Relaxed crystal structures

BaHfSe3 (P63/mmc), relaxed in r2SCAN+rVV10:
{"group": "P6_3/mmc", "cell": {"a": 7.155, "c": 6.321}, "sites": [["Ba", "2d", "1/3", "2/3", 0.75], ["Hf", "2a", 0, 0, 0], ["Se", "6h", 0.1722, 0.3444, 0.25]]}

BaZnGe2Se6 (P1), relaxed in r2SCAN+rVV10:
{"group": "P1", "cell": {"a": 6.535, "b": 6.454, "c": 6.615, "alpha": 97.83, "beta": 101.29, "gamma": 100.95}, "sites": [["Ba", "1a", 0, 0, 0], ["Zn", "1a", 0.1766, 0.4711, 0.5927], ["Ge", "1a", 0.5864, 0.1908, 0.4593], ["Ge", "1a", 0.4382, 0.6193, 0.1667], ["Se", "1a", 0.4217, 0.7593, 0.8581], ["Se", "1a", 0.8526, 0.4088, 0.7318], ["Se", "1a", 0.7265, 0.8728, 0.4114], ["Se", "1a", 0.5447, 0.285, 0.1179], ["Se", "1a", 0.1004, 0.5577, 0.2399], ["Se", "1a", 0.2501, 0.1145, 0.5329]]}

BaZnSn2Se6 (P1), relaxed in r2SCAN+rVV10:
{"group": "P1", "cell": {"a": 6.767, "b": 6.668, "c": 6.671, "alpha": 100.03, "beta": 98.24, "gamma": 100.55}, "sites": [["Ba", "1a", 0, 0, 0], ["Zn", "1a", 0.1469, 0.4608, 0.5945], ["Sn", "1a", 0.5707, 0.1884, 0.475], ["Sn", "1a", 0.4218, 0.6049, 0.1585], ["Se", "1a", 0.3926, 0.7467, 0.8339], ["Se", "1a", 0.8421, 0.4201, 0.7561], ["Se", "1a", 0.7246, 0.8611, 0.4053], ["Se", "1a", 0.5229, 0.2508, 0.1031], ["Se", "1a", 0.073, 0.5389, 0.2503], ["Se", "1a", 0.2127, 0.1076, 0.5421]]}

BaCdSn2Se6 (P1), relaxed in r2SCAN+rVV10:
{"group": "P1", "cell": {"a": 6.671, "b": 6.731, "c": 7.006, "alpha": 95.64, "beta": 103.27, "gamma": 98.81}, "sites": [["Ba", "1a", 0, 0, 0], ["Cd", "1a", 0.1847, 0.4647, 0.5631], ["Sn", "1a", 0.5961, 0.1486, 0.4332], ["Sn", "1a", 0.4527, 0.5935, 0.1306], ["Se", "1a", 0.4343, 0.7599, 0.8241], ["Se", "1a", 0.8557, 0.3713, 0.716], ["Se", "1a", 0.7521, 0.8233, 0.3935], ["Se", "1a", 0.5421, 0.2377, 0.0762], ["Se", "1a", 0.0927, 0.5435, 0.1906], ["Se", "1a", 0.2382, 0.0833, 0.4896]]}

BaZnGe2Se6 (P1), relaxed in PBEsol:
{"group": "P1", "cell": {"a": 8.405, "b": 8.413, "c": 8.123, "alpha": 72.6, "beta": 74.19, "gamma": 74.02}, "sites": [["Ba", "1a", 0, 0, 0], ["Ba", "1a", 0.5157, 0.4817, 0.5113], ["Zn", "1a", 0.4677, 0.1408, 0.0227], ["Ge", "1a", 0.046, 0.4135, 0.1579], ["Ge", "1a", 0.1989, -0.0063, 0.4424], ["Ge", "1a", 0.9593, 0.6496, 0.5151], ["Zn", "1a", 0.5606, 0.9267, 0.6643], ["Ge", "1a", 0.6777, 0.491, 0.9456], ["Se", "1a", 0.61, 0.2567, 0.1728], ["Se", "1a", 0.171, 0.5813, 0.2621], ["Se", "1a", 0.292, 0.122, 0.6075], ["Se", "1a", 0.9427, 0.1715, 0.3538], ["Se", "1a", 0.3752, 0.8814, 0.2095], ["Se", "1a", 0.2158, 0.3212, 0.9106], ["Se", "1a", 0.1206, 0.7441, 0.6587], ["Se", "1a", 0.6828, 0.0887, 0.773], ["Se", "1a", 0.7958, 0.6235, 0.0955], ["Se", "1a", 0.4436, 0.6805, 0.8478], ["Se", "1a", 0.8624, 0.3942, 0.6906], ["Se", "1a", 0.7348, 0.838, 0.397]]}

BaGa2SnSe6 (P1), relaxed in PBEsol:
{"group": "P1", "cell": {"a": 6.614, "b": 8.512, "c": 10.037, "alpha": 89.87, "beta": 89.71, "gamma": 105.87}, "sites": [["Ba", "1a", 0, 0, 0], ["Ba", "1a", 0.0056, 0.5247, 0.5418], ["Sn", "1a", 0.1735, 0.5377, 0.0876], ["Sn", "1a", 0.5935, 0.3145, 0.1617], ["Ga", "1a", 0.45, 0.3932, 0.7989], ["Ga", "1a", 0.1694, 0.0326, 0.5943], ["Ga", "1a", 0.591, 0.8211, 0.6631], ["Ga", "1a", 0.4448, 0.889, 0.318], ["Se", "1a", 0.421, 0.8221, 0.0806], ["Se", "1a", 0.8526, 0.596, 0.2046], ["Se", "1a", 0.7287, 0.6405, 0.8012], ["Se", "1a", 0.5348, 0.1821, 0.9342], ["Se", "1a", 0.0928, 0.3882, 0.8676], ["Se", "1a", 0.2248, 0.3105, 0.2422], ["Se", "1a", 0.4006, 0.3045, 0.5737], ["Se", "1a", 0.8518, 0.0796, 0.6826], ["Se", "1a", 0.7443, 0.1282, 0.3031], ["Se", "1a", 0.5283, 0.6836, 0.4508], ["Se", "1a", 0.1047, 0.9124, 0.3753], ["Se", "1a", 0.2513, 0.8363, 0.7422]]}

Ba2IrTaSe6 (P-3m1), relaxed in r2SCAN+rVV10:
{"group": "P-3m1", "cell": {"a": 7.063, "c": 6.004}, "sites": [["Ba", "2d", "1/3", "2/3", 0.7699], ["Ir", "1a", 0, 0, 0], ["Ta", "1b", 0, 0, 0.5], ["Se", "6i", 0.1679, 0.3358, 0.242]]}

Ba2RhNbSe6 (P-3m1), relaxed in r2SCAN+rVV10:
{"group": "P-3m1", "cell": {"a": 7.047, "c": 5.997}, "sites": [["Ba", "2d", "1/3", "2/3", 0.7678], ["Rh", "1a", 0, 0, 0], ["Nb", "1b", 0, 0, 0.5], ["Se", "6i", 0.1685, 0.337, 0.2404]]}

BaGa2GeSe6 (P1), relaxed in PBEsol:
{"group": "P1", "cell": {"a": 6.526, "b": 6.516, "c": 12.975, "alpha": 100.33, "beta": 99.42, "gamma": 100.52}, "sites": [["Ba", "1a", 0, 0, 0], ["Ba", "1a", 0.0101, 0.0038, 0.498], ["Ge", "1a", 0.1676, 0.4455, 0.2972], ["Ga", "1a", 0.5989, 0.1716, 0.223], ["Ga", "1a", 0.4613, 0.5945, 0.0881], ["Ga", "1a", 0.1772, 0.4471, 0.8038], ["Ga", "1a", 0.5911, 0.1765, 0.7326], ["Ge", "1a", 0.4474, 0.5928, 0.5885], ["Se", "1a", 0.4136, 0.7324, 0.4285], ["Se", "1a", 0.8582, 0.4143, 0.3715], ["Se", "1a", 0.7391, 0.8564, 0.2123], ["Se", "1a", 0.535, 0.2465, 0.0502], ["Se", "1a", 0.106, 0.5384, 0.1298], ["Se", "1a", 0.2548, 0.1062, 0.2759], ["Se", "1a", 0.4088, 0.741, 0.9312], ["Se", "1a", 0.8569, 0.4101, 0.874], ["Se", "1a", 0.7388, 0.8579, 0.6961], ["Se", "1a", 0.5462, 0.2581, 0.555], ["Se", "1a", 0.1057, 0.5394, 0.6285], ["Se", "1a", 0.2416, 0.0942, 0.7678]]}

BaGa2SnSe6 (P1), relaxed in PBEsol:
{"group": "P1", "cell": {"a": 6.551, "b": 6.627, "c": 13.206, "alpha": 100.09, "beta": 100.61, "gamma": 98.68}, "sites": [["Ba", "1a", 0, 0, 0], ["Ba", "1a", -0.0081, 0.0135, 0.5087], ["Sn", "1a", 0.1581, 0.4412, 0.2942], ["Ga", "1a", 0.5913, 0.1471, 0.2184], ["Ga", "1a", 0.4613, 0.5813, 0.0826], ["Ga", "1a", 0.1592, 0.4422, 0.8044], ["Ga", "1a", 0.5855, 0.1727, 0.7353], ["Sn", "1a", 0.445, 0.596, 0.5975], ["Se", "1a", 0.3972, 0.7536, 0.4317], ["Se", "1a", 0.8289, 0.3864, 0.3701], ["Se", "1a", 0.7367, 0.8358, 0.2048], ["Se", "1a", 0.5372, 0.2351, 0.0497], ["Se", "1a", 0.1029, 0.5338, 0.1154], ["Se", "1a", 0.2517, 0.0807, 0.268], ["Se", "1a", 0.394, 0.7263, 0.9273], ["Se", "1a", 0.8426, 0.409, 0.872], ["Se", "1a", 0.7521, 0.8679, 0.7124], ["Se", "1a", 0.5341, 0.2343, 0.5557], ["Se", "1a", 0.0756, 0.531, 0.6305], ["Se", "1a", 0.2398, 0.0979, 0.7693]]}

BaZnGe2Se6 (P1), relaxed in PBEsol:
{"group": "P1", "cell": {"a": 6.472, "b": 6.548, "c": 12.896, "alpha": 101.76, "beta": 99.59, "gamma": 99.31}, "sites": [["Ba", "1a", 0, 0, 0], ["Ba", "1a", -0.0006, -0.0086, 0.4823], ["Ge", "1a", 0.1782, 0.439, 0.3041], ["Zn", "1a", 0.5981, 0.1598, 0.2246], ["Ge", "1a", 0.4634, 0.5713, 0.0874], ["Ge", "1a", 0.1712, 0.4306, 0.7887], ["Ge", "1a", 0.6067, 0.153, 0.7187], ["Zn", "1a", 0.4651, 0.5802, 0.5857], ["Se", "1a", 0.4137, 0.7297, 0.4269], ["Se", "1a", 0.8576, 0.4189, 0.3683], ["Se", "1a", 0.7504, 0.8387, 0.1937], ["Se", "1a", 0.535, 0.2277, 0.0435], ["Se", "1a", 0.1157, 0.5317, 0.1294], ["Se", "1a", 0.2481, 0.0931, 0.272], ["Se", "1a", 0.4055, 0.7127, 0.9281], ["Se", "1a", 0.8619, 0.3998, 0.8694], ["Se", "1a", 0.7497, 0.8459, 0.7147], ["Se", "1a", 0.5569, 0.2284, 0.5479], ["Se", "1a", 0.1056, 0.5199, 0.6234], ["Se", "1a", 0.2553, 0.0824, 0.7597]]}

BaGa2SnSe6 (P1), relaxed in r2SCAN+rVV10:
{"group": "P1", "cell": {"a": 6.594, "b": 6.669, "c": 13.28, "alpha": 100.3, "beta": 100.82, "gamma": 98.8}, "sites": [["Ba", "1a", 0, 0, 0], ["Ba", "1a", -0.0076, 0.0156, 0.5074], ["Sn", "1a", 0.1656, 0.4484, 0.2965], ["Ga", "1a", 0.5962, 0.1578, 0.2219], ["Ga", "1a", 0.4668, 0.5895, 0.0875], ["Ga", "1a", 0.1681, 0.4498, 0.8075], ["Ga", "1a", 0.5911, 0.183, 0.738], ["Sn", "1a", 0.4509, 0.6023, 0.6014], ["Se", "1a", 0.4083, 0.7525, 0.4353], ["Se", "1a", 0.8382, 0.4, 0.3707], ["Se", "1a", 0.7353, 0.8463, 0.2114], ["Se", "1a", 0.5448, 0.2474, 0.0555], ["Se", "1a", 0.1119, 0.5423, 0.1203], ["Se", "1a", 0.2607, 0.0934, 0.2717], ["Se", "1a", 0.4047, 0.7287, 0.9318], ["Se", "1a", 0.8509, 0.4197, 0.8717], ["Se", "1a", 0.7505, 0.8768, 0.7168], ["Se", "1a", 0.5399, 0.2455, 0.5602], ["Se", "1a", 0.087, 0.5413, 0.6356], ["Se", "1a", 0.2498, 0.1099, 0.7721]]}

BaGa2SnSe6 (C2/c), relaxed in r2SCAN+rVV10:
{"group": "C2/c", "cell": {"a": 13.387, "b": 11.816, "c": 7.263, "beta": 108.24}, "sites": [["Ba", "4e", 0, 0.3225, 0.25], ["Sn", "4e", 0, 0.8921, 0.25], ["Ga", "8f", 0.2921, 0.0907, 0.2308], ["Se", "8f", 0.1028, 0.085, 0.1387], ["Se", "8f", 0.3468, 0.2813, 0.3368], ["Se", "8f", 0.3717, 0.0387, 0.9952]]}
